Relaxed structures from a DFT study of these cases:
- Br in place of one Rh atom in the top plane of the stepped Rh(211) surface
- Br in place of one Rh atom 2.2 Å below the stepped Rh(211) surface
- Br in place of one Rh atom 4.5 Å below the stepped Rh(211) surface

They can include metastable forms, forms that only their symmetry keeps from distorting, and reference structures, such as a clean host or a free molecule. Many lattices were held, and may come from another functional. Learned potentials proposed many of the starting structures, and made any amorphous part.

A slab (1 Br and 55 Rh atoms), relaxed in rev-vdW-DF2 with the first 16 atoms held:
56
Lattice="8.5123 0 0 -1.7025 8.3403 0 0 0 23.6" pbc="T T F"
Rh 4.256 1.738 5.5
Rh 5.959 3.823 5.5
Rh -0.851 5.908 5.5
Rh 0.851 7.993 5.5
Rh 6.81 1.39 6.277
Rh 0 3.475 6.277
Rh 1.702 5.56 6.277
Rh 3.405 7.645 6.277
Rh 0.851 1.042 7.054
Rh 2.554 3.128 7.054
Rh 4.256 5.213 7.054
Rh 5.959 7.298 7.054
Rh 3.405 0.695 7.831
Rh 5.107 2.78 7.831
Rh 6.81 4.865 7.831
Rh 0 6.95 7.831
Rh 5.98 0.337 8.584
Rh 7.676 2.413 8.584
Rh 0.868 4.5 8.584
Rh 2.575 6.59 8.584
Rh 1.716 2.071 9.377
Rh 3.417 4.16 9.374
Rh 5.124 6.245 9.377
Rh -1.696 8.335 9.381
Rh 4.266 1.728 10.147
Rh 5.97 3.815 10.146
Rh -0.842 5.909 10.126
Rh 0.852 7.984 10.126
Rh 6.814 1.386 10.926
Rh 0.004 3.476 10.893
Rh 1.693 5.568 10.91
Rh 3.405 7.641 10.893
Rh 0.853 1.047 11.694
Rh 2.556 3.133 11.688
Rh 4.252 5.209 11.687
Rh 5.955 7.295 11.694
Rh -0.006 6.955 12.439
Rh 3.415 0.716 12.465
Rh 5.112 2.777 12.474
Rh 6.791 4.851 12.465
Rh 0.853 4.497 13.201
Rh 2.574 6.605 13.201
Rh 5.991 0.339 13.262
Rh 7.676 2.402 13.262
Rh 1.704 2.077 14.037
Rh 3.409 4.167 14.043
Rh 5.116 6.255 14.037
Rh -1.685 8.326 14.002
Rh -0.856 5.92 14.722
Rh 0.838 7.995 14.722
Rh 4.243 1.701 14.755
Rh 5.992 3.843 14.754
Rh 1.659 5.596 15.431
Rh 0.049 3.56 15.453
Rh 3.331 7.581 15.452
Br 5.39 2.55 16.805

A slab (1 Br and 55 Rh atoms), relaxed in rev-vdW-DF2 with the first 16 atoms held:
56
Lattice="8.5123 0 0 -1.7025 8.3403 0 0 0 23.6" pbc="T T F"
Rh 4.256 1.738 5.5
Rh 5.959 3.823 5.5
Rh -0.851 5.908 5.5
Rh 0.851 7.993 5.5
Rh 6.81 1.39 6.277
Rh 0 3.475 6.277
Rh 1.702 5.56 6.277
Rh 3.405 7.645 6.277
Rh 0.851 1.042 7.054
Rh 2.554 3.128 7.054
Rh 4.256 5.213 7.054
Rh 5.959 7.298 7.054
Rh 3.405 0.695 7.831
Rh 5.107 2.78 7.831
Rh 6.81 4.865 7.831
Rh 0 6.95 7.831
Rh 5.98 0.335 8.583
Rh 7.675 2.411 8.581
Rh 0.865 4.499 8.583
Rh 2.575 6.592 8.584
Rh 1.716 2.07 9.376
Rh 3.419 4.161 9.373
Rh 5.122 6.246 9.378
Rh -1.694 8.332 9.382
Rh 4.267 1.729 10.144
Rh 5.968 3.814 10.141
Rh -0.851 5.898 10.144
Rh 0.856 7.984 10.133
Rh 6.813 1.388 10.923
Rh 0.005 3.47 10.894
Rh 1.688 5.556 10.895
Rh 3.402 7.637 10.896
Rh 0.854 1.049 11.693
Rh 2.557 3.134 11.686
Rh 4.25 5.212 11.687
Rh 5.956 7.299 11.695
Rh 0.004 6.957 12.437
Rh 3.415 0.718 12.466
Rh 5.113 2.777 12.469
Rh 6.798 4.86 12.457
Rh 5.992 0.338 13.248
Rh 0.861 4.503 13.204
Rh 2.579 6.606 13.211
Rh 7.675 2.398 13.265
Rh 1.709 2.08 14.042
Rh 5.115 6.262 14.037
Rh -1.676 8.327 13.998
Rh 3.431 4.164 14.053
Rh 5.985 3.843 14.718
Rh -0.853 5.914 14.729
Rh 0.842 7.984 14.713
Rh 4.254 1.754 14.757
Rh 0.019 3.554 15.442
Rh 1.671 5.595 15.434
Rh 3.351 7.598 15.481
Br 5.382 1.262 16.928

A slab (1 Br and 55 Rh atoms), relaxed in rev-vdW-DF2 with the first 16 atoms held:
56
Lattice="8.5123 0 0 -1.7025 8.3403 0 0 0 23.6" pbc="T T F"
Rh 4.256 1.738 5.5
Rh 5.959 3.823 5.5
Rh -0.851 5.908 5.5
Rh 0.851 7.993 5.5
Rh 6.81 1.39 6.277
Rh 0 3.475 6.277
Rh 1.702 5.56 6.277
Rh 3.405 7.645 6.277
Rh 0.851 1.042 7.054
Rh 2.554 3.128 7.054
Rh 4.256 5.213 7.054
Rh 5.959 7.298 7.054
Rh 3.405 0.695 7.831
Rh 5.107 2.78 7.831
Rh 6.81 4.865 7.831
Rh 0 6.95 7.831
Rh 5.972 0.337 8.581
Rh 7.682 2.418 8.573
Rh 0.869 4.501 8.58
Rh 2.574 6.586 8.571
Rh 1.712 2.071 9.368
Rh 3.418 4.16 9.379
Rh 5.119 6.25 9.369
Rh -1.691 8.332 9.378
Rh 5.971 3.82 10.136
Rh -0.846 5.91 10.148
Rh 0.86 7.983 10.134
Rh 4.263 1.73 10.154
Rh 6.814 1.389 10.89
Rh 0.003 3.473 10.901
Rh 1.705 5.556 10.899
Rh 3.408 7.644 10.889
Rh 0.856 1.036 11.689
Rh 2.555 3.124 11.699
Rh 4.259 5.211 11.69
Rh 5.959 7.297 11.692
Rh -0.007 6.962 12.449
Rh 3.418 0.71 12.496
Rh 5.103 2.763 12.483
Rh 6.791 4.869 12.463
Rh 5.937 0.367 13.194
Rh 7.66 2.425 13.214
Rh 0.858 4.51 13.218
Rh 2.572 6.597 13.208
Rh 1.692 2.057 14.001
Rh 3.421 4.118 13.985
Rh 5.124 6.276 14.029
Rh -1.689 8.329 14.069
Rh 0.862 7.966 14.717
Rh 5.967 3.815 14.772
Rh -0.816 5.897 14.754
Rh 6.725 1.366 15.405
Rh 3.404 7.762 15.402
Rh -0.021 3.479 15.45
Rh 1.699 5.572 15.483
Br 3.809 4.181 16.455

A slab (1 Br and 55 Rh atoms), relaxed in rev-vdW-DF2 with the first 16 atoms held:
56
Lattice="8.5123 0 0 -1.7025 8.3403 0 0 0 23.6" pbc="T T F"
Rh 4.256 1.738 5.5
Rh 5.959 3.823 5.5
Rh -0.851 5.908 5.5
Rh 0.851 7.993 5.5
Rh 6.81 1.39 6.277
Rh 0 3.475 6.277
Rh 1.702 5.56 6.277
Rh 3.405 7.645 6.277
Rh 0.851 1.042 7.054
Rh 2.554 3.128 7.054
Rh 4.256 5.213 7.054
Rh 5.959 7.298 7.054
Rh 3.405 0.695 7.831
Rh 5.107 2.78 7.831
Rh 6.81 4.865 7.831
Rh 0 6.95 7.831
Rh 5.972 0.336 8.581
Rh 7.681 2.416 8.572
Rh 0.871 4.504 8.58
Rh 2.572 6.585 8.573
Rh 1.715 2.075 9.379
Rh 3.42 4.164 9.368
Rh 5.118 6.246 9.378
Rh -1.695 8.33 9.369
Rh 5.969 3.817 10.135
Rh -0.852 5.902 10.148
Rh 0.856 7.981 10.136
Rh 4.264 1.732 10.154
Rh 6.812 1.387 10.889
Rh 0.005 3.473 10.899
Rh 1.705 5.558 10.902
Rh 3.407 7.641 10.89
Rh 0.854 1.04 11.69
Rh 2.558 3.128 11.698
Rh 4.264 5.209 11.689
Rh 5.96 7.298 11.692
Rh 6.798 4.87 12.449
Rh 3.421 0.703 12.482
Rh 5.095 2.765 12.496
Rh -0.007 6.969 12.464
Rh 5.935 0.365 13.194
Rh 7.67 2.416 13.208
Rh 0.86 4.512 13.218
Rh 2.561 6.606 13.215
Rh 1.754 2.082 13.984
Rh 3.43 4.187 14.001
Rh 6.792 8.319 14.03
Rh 5.12 6.244 14.07
Rh 5.988 3.819 14.717
Rh -0.834 5.876 14.754
Rh 0.862 7.986 14.778
Rh 6.697 1.369 15.402
Rh 3.415 7.731 15.407
Rh -0.01 3.472 15.482
Rh 1.694 5.579 15.45
Br 1.822 1.649 16.443

A slab (1 Br and 55 Rh atoms), relaxed in rev-vdW-DF2 with the first 16 atoms held:
56
Lattice="8.5123 0 0 -1.7025 8.3403 0 0 0 23.6" pbc="T T F"
Rh 4.256 1.738 5.5
Rh 5.959 3.823 5.5
Rh -0.851 5.908 5.5
Rh 0.851 7.993 5.5
Rh 6.81 1.39 6.277
Rh 0 3.475 6.277
Rh 1.702 5.56 6.277
Rh 3.405 7.645 6.277
Rh 0.851 1.042 7.054
Rh 2.554 3.128 7.054
Rh 4.256 5.213 7.054
Rh 5.959 7.298 7.054
Rh 3.405 0.695 7.831
Rh 5.107 2.78 7.831
Rh 6.81 4.865 7.831
Rh 0 6.95 7.831
Rh 5.975 0.334 8.584
Rh 7.678 2.412 8.573
Rh 0.868 4.504 8.573
Rh 2.578 6.591 8.573
Rh 1.717 2.071 9.375
Rh 3.422 4.159 9.375
Rh 5.116 6.248 9.379
Rh -1.694 8.334 9.379
Rh 5.968 3.817 10.134
Rh 0.859 7.984 10.134
Rh 4.267 1.729 10.153
Rh -0.855 5.911 10.153
Rh 6.811 1.39 10.902
Rh 0.007 3.482 10.878
Rh 1.697 5.552 10.878
Rh 3.405 7.645 10.902
Rh 0.857 1.044 11.692
Rh 2.556 3.126 11.696
Rh 4.256 5.207 11.692
Rh 5.955 7.3 11.702
Rh 6.796 4.866 12.443
Rh -0.004 6.964 12.443
Rh 3.423 0.712 12.493
Rh 5.094 2.759 12.492
Rh 5.941 0.362 13.232
Rh 7.675 2.402 13.216
Rh 0.861 4.51 13.209
Rh 2.586 6.595 13.216
Rh 1.718 2.07 14.011
Rh 3.422 4.158 14.011
Rh 5.117 6.239 14.059
Rh -1.685 8.334 14.058
Rh 5.984 3.83 14.703
Rh -0.849 5.906 14.735
Rh 0.849 7.967 14.703
Rh 6.746 1.439 15.439
Rh -0.011 3.505 15.438
Rh 1.672 5.565 15.438
Rh 3.344 7.699 15.439
Br 5.753 0.516 17.491

A slab (1 Br and 55 Rh atoms), relaxed in rev-vdW-DF2 with the first 16 atoms held:
56
Lattice="8.5123 0 0 -1.7025 8.3403 0 0 0 23.6" pbc="T T F"
Rh 4.256 1.738 5.5
Rh 5.959 3.823 5.5
Rh -0.851 5.908 5.5
Rh 0.851 7.993 5.5
Rh 6.81 1.39 6.277
Rh 0 3.475 6.277
Rh 1.702 5.56 6.277
Rh 3.405 7.645 6.277
Rh 0.851 1.042 7.054
Rh 2.554 3.128 7.054
Rh 4.256 5.213 7.054
Rh 5.959 7.298 7.054
Rh 3.405 0.695 7.831
Rh 5.107 2.78 7.831
Rh 6.81 4.865 7.831
Rh 0 6.95 7.831
Rh 5.975 0.338 8.578
Rh 7.682 2.416 8.575
Rh 0.866 4.498 8.579
Rh 2.573 6.585 8.567
Rh 1.714 2.074 9.38
Rh 3.419 4.157 9.377
Rh 5.12 6.246 9.374
Rh -1.694 8.334 9.379
Rh 5.969 3.816 10.141
Rh -0.851 5.909 10.148
Rh 0.856 7.986 10.135
Rh 4.263 1.729 10.153
Rh 6.807 1.384 10.893
Rh 0.002 3.478 10.902
Rh 1.709 5.561 10.88
Rh 3.404 7.636 10.876
Rh 0.859 1.037 11.693
Rh 2.556 3.129 11.701
Rh 4.26 5.209 11.689
Rh 5.957 7.295 11.698
Rh -0.008 6.955 12.437
Rh 3.424 0.712 12.486
Rh 5.1 2.765 12.508
Rh 6.783 4.859 12.467
Rh 5.942 0.361 13.195
Rh 7.677 2.405 13.208
Rh 0.854 4.501 13.226
Rh 2.571 6.592 13.199
Rh 1.713 2.073 14.01
Rh 3.413 4.17 14.007
Rh 5.114 6.254 14.061
Rh -1.697 8.339 14.065
Rh 5.957 3.836 14.743
Rh -0.833 5.931 14.726
Rh 0.855 7.987 14.702
Rh 6.725 1.308 15.429
Rh 1.689 5.6 15.44
Rh 3.369 7.723 15.393
Rh 0.011 3.515 15.482
Br 6.692 3.095 17.182

A slab (1 Br and 55 Rh atoms), relaxed in rev-vdW-DF2 with the first 16 atoms held:
56
Lattice="8.5123 0 0 -1.7025 8.3403 0 0 0 23.6" pbc="T T F"
Rh 4.256 1.738 5.5
Rh 5.959 3.823 5.5
Rh -0.851 5.908 5.5
Rh 0.851 7.993 5.5
Rh 6.81 1.39 6.277
Rh 0 3.475 6.277
Rh 1.702 5.56 6.277
Rh 3.405 7.645 6.277
Rh 0.851 1.042 7.054
Rh 2.554 3.128 7.054
Rh 4.256 5.213 7.054
Rh 5.959 7.298 7.054
Rh 3.405 0.695 7.831
Rh 5.107 2.78 7.831
Rh 6.81 4.865 7.831
Rh 0 6.95 7.831
Rh 5.977 0.333 8.586
Rh 7.68 2.421 8.573
Rh 0.868 4.504 8.585
Rh 2.569 6.587 8.573
Rh 1.718 2.075 9.377
Rh 3.418 4.157 9.377
Rh 5.117 6.246 9.372
Rh -1.691 8.332 9.372
Rh 5.963 3.813 10.142
Rh -0.834 5.894 10.134
Rh 0.862 7.99 10.142
Rh 4.273 1.723 10.157
Rh 6.823 1.398 10.891
Rh 0.005 3.475 10.904
Rh 1.704 5.555 10.904
Rh 3.4 7.63 10.891
Rh 0.825 1.047 11.69
Rh 2.555 3.127 11.698
Rh 4.247 5.238 11.69
Rh 5.978 7.282 11.656
Rh 6.804 4.865 12.445
Rh -0.001 6.955 12.445
Rh 3.38 0.714 12.455
Rh 5.084 2.801 12.454
Rh 7.683 2.443 13.223
Rh 0.868 4.504 13.215
Rh 2.548 6.58 13.224
Br 6.136 0.203 13.733
Rh 1.707 2.082 14.07
Rh 3.408 4.166 14.07
Rh 5.146 6.16 14.076
Rh -1.601 8.321 14.076
Rh 5.959 3.798 14.74
Rh -0.833 5.893 14.729
Rh 0.876 7.997 14.74
Rh 4.199 1.785 14.783
Rh -0.014 3.523 15.475
Rh 1.653 5.563 15.474
Rh 6.808 1.548 15.63
Rh 3.25 7.616 15.63

A slab (1 Br and 55 Rh atoms), relaxed in rev-vdW-DF2 with the first 16 atoms held:
56
Lattice="8.5123 0 0 -1.7025 8.3403 0 0 0 23.6" pbc="T T F"
Rh 4.256 1.738 5.5
Rh 5.959 3.823 5.5
Rh -0.851 5.908 5.5
Rh 0.851 7.993 5.5
Rh 6.81 1.39 6.277
Rh 0 3.475 6.277
Rh 1.702 5.56 6.277
Rh 3.405 7.645 6.277
Rh 0.851 1.042 7.054
Rh 2.554 3.128 7.054
Rh 4.256 5.213 7.054
Rh 5.959 7.298 7.054
Rh 3.405 0.695 7.831
Rh 5.107 2.78 7.831
Rh 6.81 4.865 7.831
Rh 0 6.95 7.831
Rh 5.958 0.306 8.55
Rh 7.702 2.441 8.55
Rh 0.875 4.508 8.584
Rh 2.567 6.582 8.584
Rh 1.7 2.077 9.397
Rh 3.411 4.165 9.388
Rh 5.115 6.259 9.397
Rh -1.657 8.303 9.366
Rh 4.217 1.738 10.147
Rh 5.95 3.861 10.147
Rh -0.839 5.9 10.154
Rh 0.861 7.983 10.154
Br 6.812 1.388 10.825
Rh 0.054 3.524 10.934
Rh 1.709 5.555 10.929
Rh 3.368 7.583 10.933
Rh 0.902 1.034 11.747
Rh 2.561 3.129 11.732
Rh 4.256 5.205 11.732
Rh 5.977 7.25 11.747
Rh 3.428 0.698 12.478
Rh 5.066 2.814 12.53
Rh 6.812 4.841 12.478
Rh -0.002 6.952 12.476
Rh 5.964 0.325 13.295
Rh 7.685 2.431 13.295
Rh 0.878 4.508 13.254
Rh 2.568 6.578 13.254
Rh 1.73 2.068 14.105
Rh 3.413 4.164 14.113
Rh 5.13 6.231 14.105
Rh -1.694 8.333 14.081
Rh 4.26 1.729 14.796
Rh 5.968 3.821 14.796
Rh -0.841 5.903 14.767
Rh 0.858 7.983 14.767
Rh 6.781 1.414 15.506
Rh -0.015 3.517 15.497
Rh 1.675 5.582 15.502
Rh 3.362 7.652 15.497
